Relaxed structures from a DFT study of N on O's site in In2O3 (Ia-3)

They can include metastable forms, forms that only their symmetry keeps from distorting, and reference structures, such as a clean host or a free molecule. Many lattices were held, and may come from another functional. Learned potentials proposed many of the starting structures, and made any amorphous part.

A supercell with the defect (32 In, 1 N and 47 O atoms, net moment 1 μB), relaxed in r2SCAN:
80
Lattice="0 10.157 0 0 0 -10.157 -10.157 0 0" pbc="T T T"
In -7.623 2.883 -10.151
In -5.079 5.08 -10.154
O -6.49 1.346 -9.198
O -3.654 3.74 -9.19
O -8.732 6.421 -9.191
O -1.435 8.816 -9.194
O -0.995 1.427 -8.842
O -9.198 3.67 -8.82
O -4.115 6.505 -8.815
O -6.05 8.732 -8.816
O -3.752 0.967 -8.728
O -6.423 4.112 -8.73
O -1.346 6.045 -8.736
O -8.832 9.182 -8.739
In -5.08 2.544 -7.963
In -0.006 7.613 -7.965
In -7.965 5.076 -7.619
In -2.884 5.079 -7.618
In -7.249 10.15 -7.631
In -2.208 10.155 -7.622
In -0.024 2.538 -7.296
In -5.078 7.614 -7.269
N -8.884 0.917 -6.618
O -1.334 4.11 -6.507
O -6.422 6.042 -6.501
O -3.746 9.188 -6.502
O -6.056 1.45 -6.394
O -4.114 3.659 -6.42
O -9.191 6.489 -6.42
O -0.981 8.716 -6.428
O -1.487 1.33 -6.05
O -8.713 3.716 -6.035
O -3.65 6.417 -6.045
O -6.487 8.808 -6.038
In -0.006 -0.001 -5.089
In -2.548 2.881 -5.081
In -10.154 5.069 -5.076
In -5.073 5.087 -5.074
In -7.618 7.273 -5.078
In -2.539 7.963 -5.081
In -5.078 10.156 -5.071
In -7.588 2.22 -5.045
O -3.665 1.344 -4.101
O -6.489 3.75 -4.094
O -1.423 6.419 -4.113
O -8.73 8.808 -4.1
O -9.169 1.441 -3.754
O -0.968 3.649 -3.742
O -3.732 4.115 -3.654
O -8.814 6.038 -3.655
O -6.044 6.507 -3.734
O -4.106 8.729 -3.735
O -1.336 9.195 -3.662
O -6.415 0.97 -3.64
In -5.069 2.545 -2.872
In -10.155 7.617 -2.889
In -2.882 0 -2.543
In -7.271 5.085 -2.531
In -2.19 5.08 -2.541
In -7.965 10.153 -2.539
In -10.155 2.542 -2.198
In -5.077 7.619 -2.192
O -1.338 0.97 -1.443
O -8.814 4.11 -1.426
O -3.737 6.044 -1.425
O -6.421 9.189 -1.424
O -4.106 1.424 -1.338
O -6.046 3.655 -1.334
O -0.966 6.507 -1.344
O -9.194 8.733 -1.341
O -8.734 1.341 -0.971
O -1.426 3.74 -0.972
O -6.502 6.423 -0.963
O -3.653 8.817 -0.969
In -5.077 0 -0.003
In -0.01 0 -0.004
In -2.545 2.197 -0.007
In -0.001 5.082 -0.004
In -2.542 7.271 -0.001
In -7.624 7.963 -0.003

A supercell with the defect (32 In, 1 N and 47 O atoms, net moment 1 μB), relaxed in HSE06:
80
Lattice="0 10.157 0 0 0 -10.157 -10.157 0 0" pbc="T T T"
In -7.623 2.88 -10.151
In -5.078 5.08 -10.152
O -6.489 1.345 -9.19
O -3.655 3.741 -9.182
O -8.733 6.416 -9.186
O -1.438 8.818 -9.189
O -1.002 1.424 -8.845
O -9.192 3.671 -8.821
O -4.109 6.505 -8.815
O -6.056 8.732 -8.816
O -8.835 9.169 -8.752
O -3.756 0.975 -8.726
O -6.422 4.106 -8.73
O -1.345 6.05 -8.739
In -5.084 2.545 -7.956
In -0.006 7.612 -7.965
In -7.961 5.075 -7.618
In -2.88 5.078 -7.619
In -7.255 10.146 -7.634
In -2.213 10.154 -7.622
In -0.024 2.537 -7.3
In -5.078 7.615 -7.271
N -8.904 0.9 -6.633
O -1.331 4.103 -6.508
O -6.419 6.048 -6.498
O -3.75 9.184 -6.5
O -6.077 1.453 -6.387
O -4.109 3.661 -6.418
O -9.184 6.485 -6.42
O -0.99 8.711 -6.429
O -1.49 1.328 -6.057
O -3.649 6.416 -6.052
O -8.71 3.712 -6.039
O -6.486 8.811 -6.044
In -5.081 0 -5.069
In -2.548 2.878 -5.082
In -10.153 5.068 -5.077
In -5.07 5.091 -5.072
In -7.617 7.276 -5.078
In -2.539 7.96 -5.082
In -0.009 10.152 -5.089
In -7.579 2.238 -5.028
O -3.668 1.344 -4.094
O -6.479 3.76 -4.08
O -1.421 6.417 -4.108
O -8.73 8.809 -4.094
O -9.159 1.443 -3.763
O -0.972 3.649 -3.744
O -3.73 4.11 -3.654
O -8.814 6.043 -3.657
O -6.049 6.511 -3.734
O -4.1 8.732 -3.736
O -1.335 9.188 -3.665
O -6.411 0.98 -3.633
In -5.064 2.549 -2.864
In -10.155 7.616 -2.888
In -2.879 0.001 -2.545
In -7.273 5.09 -2.526
In -2.191 5.081 -2.54
In -7.961 10.153 -2.54
In -10.154 2.542 -2.202
In -5.076 7.621 -2.193
O -1.335 0.975 -1.446
O -8.815 4.105 -1.426
O -3.738 6.051 -1.423
O -6.42 9.184 -1.421
O -4.098 1.425 -1.335
O -6.05 3.657 -1.329
O -0.971 6.506 -1.343
O -9.189 8.734 -1.346
O -8.736 1.34 -0.979
O -1.425 3.74 -0.979
O -6.5 6.422 -0.968
O -3.654 8.82 -0.975
In -5.077 0.001 -0.002
In -2.545 2.201 -0.006
In -0.001 5.081 -0.004
In -2.542 7.274 -0.002
In -7.627 7.96 -0.005
In -0.012 10.155 -0.007

A supercell with the defect (32 In, 1 N and 47 O atoms, net moment 1 μB), relaxed in PBEsol:
80
Lattice="0 10.157 0 0 0 -10.157 -10.157 0 0" pbc="T T T"
In -7.623 2.886 -10.151
O -6.489 1.349 -9.194
O -3.656 3.741 -9.19
O -8.736 6.428 -9.187
O -1.435 8.815 -9.192
O -0.998 1.426 -8.841
O -9.196 3.675 -8.819
O -4.113 6.504 -8.815
O -6.058 8.738 -8.812
O -3.75 0.97 -8.735
O -6.423 4.112 -8.734
O -1.347 6.047 -8.74
O -8.838 9.187 -8.73
In -5.076 2.546 -7.967
In -0.01 7.613 -7.963
In -7.254 0.001 -7.622
In -7.965 5.079 -7.621
In -2.882 5.079 -7.619
In -2.208 10.155 -7.624
In -0.013 2.529 -7.293
In -5.079 7.615 -7.268
N -8.854 0.948 -6.578
O -1.331 4.102 -6.508
O -6.423 6.045 -6.5
O -3.744 9.183 -6.502
O -6.035 1.447 -6.397
O -4.107 3.663 -6.424
O -9.19 6.487 -6.421
O -0.983 8.718 -6.428
O -1.481 1.328 -6.055
O -8.713 3.728 -6.037
O -3.652 6.416 -6.048
O -6.485 8.807 -6.039
In -10.154 0 -5.094
In -7.598 2.201 -5.062
In -2.547 2.879 -5.083
In -5.077 5.08 -5.079
In 0 5.069 -5.076
In -7.618 7.271 -5.077
In -2.538 7.963 -5.082
In -5.075 10.153 -5.07
O -3.664 1.342 -4.099
O -6.495 3.736 -4.101
O -1.422 6.42 -4.111
O -8.731 8.806 -4.093
O -9.171 1.439 -3.738
O -0.974 3.652 -3.741
O -3.736 4.11 -3.658
O -8.815 6.04 -3.658
O -6.047 6.498 -3.734
O -4.102 8.728 -3.734
O -1.333 9.194 -3.667
O -6.416 0.967 -3.645
In -5.074 2.541 -2.877
In -10.155 7.618 -2.889
In -7.966 0 -2.536
In -7.271 5.08 -2.535
In -2.193 5.08 -2.543
In -2.881 10.156 -2.545
In 0 2.544 -2.194
In -5.08 7.617 -2.192
O -1.34 0.973 -1.44
O -8.815 4.11 -1.422
O -3.738 6.047 -1.425
O -6.423 9.186 -1.421
O -4.106 1.421 -1.342
O -6.05 3.657 -1.339
O -0.97 6.506 -1.346
O -9.192 8.736 -1.336
O -8.737 1.342 -0.967
O -1.426 3.741 -0.976
O -6.503 6.423 -0.967
O -3.657 8.816 -0.972
In -5.079 0.001 -0.003
In -0.014 0.003 -0.003
In -2.547 2.197 -0.01
In -5.08 5.081 0.001
In -0.002 5.084 -0.005
In -2.544 7.271 -0.003
In -7.623 7.966 -0.001

A supercell with the defect (32 In, 1 N and 47 O atoms, net moment 1 μB), relaxed in RPBE:
80
Lattice="0 10.157 0 0 0 -10.157 -10.157 0 0" pbc="T T T"
In -7.624 2.887 -10.151
In -5.08 5.08 -10.156
O -6.499 1.342 -9.2
O -3.645 3.747 -9.194
O -8.724 6.422 -9.192
O -1.444 8.821 -9.196
O -0.993 1.437 -8.846
O -9.201 3.664 -8.825
O -4.117 6.515 -8.821
O -6.051 8.725 -8.819
O -3.755 0.965 -8.723
O -6.417 4.116 -8.722
O -1.341 6.043 -8.729
O -8.841 9.194 -8.717
In -5.077 2.545 -7.968
In -0.008 7.613 -7.966
In -7.248 0.001 -7.623
In -7.967 5.077 -7.62
In -2.884 5.079 -7.618
In -2.206 10.154 -7.624
In -0.017 2.531 -7.291
In -5.079 7.614 -7.267
N -8.864 0.938 -6.596
O -1.327 4.109 -6.518
O -6.418 6.039 -6.511
O -3.75 9.188 -6.513
O -6.033 1.456 -6.392
O -4.113 3.651 -6.418
O -9.195 6.498 -6.415
O -0.978 8.707 -6.423
O -1.491 1.322 -6.049
O -8.703 3.73 -6.033
O -3.642 6.411 -6.043
O -6.497 8.814 -6.035
In -10.154 0 -5.095
In -7.596 2.2 -5.06
In -2.547 2.881 -5.082
In -5.077 5.081 -5.078
In 0.001 5.068 -5.075
In -7.619 7.27 -5.078
In -2.538 7.964 -5.082
In -5.075 10.153 -5.07
O -3.654 1.337 -4.103
O -6.505 3.744 -4.104
O -1.432 6.413 -4.116
O -8.72 8.812 -4.099
O -9.175 1.449 -3.748
O -0.969 3.639 -3.747
O -6.043 6.511 -3.74
O -4.106 8.717 -3.739
O -1.327 9.199 -3.656
O -6.41 0.962 -3.633
O -3.742 4.115 -3.646
O -8.821 6.036 -3.646
In -5.074 2.542 -2.877
In -10.155 7.618 -2.89
In -7.269 5.081 -2.535
In -2.192 5.08 -2.543
In -7.967 10.156 -2.537
In -2.882 10.155 -2.545
In 0.001 2.544 -2.194
In -5.079 7.617 -2.191
O -1.333 0.968 -1.451
O -8.82 4.114 -1.434
O -3.744 6.042 -1.435
O -6.417 9.19 -1.432
O -4.111 1.431 -1.336
O -6.045 3.645 -1.332
O -0.966 6.518 -1.341
O -9.197 8.724 -1.33
O -8.726 1.336 -0.964
O -1.436 3.747 -0.971
O -6.514 6.417 -0.962
O -3.645 8.822 -0.968
In -5.078 0 -0.004
In -0.012 0.003 -0.002
In -2.547 2.196 -0.01
In -0.001 5.085 -0.007
In -2.543 7.269 -0.002
In -7.622 7.968 0
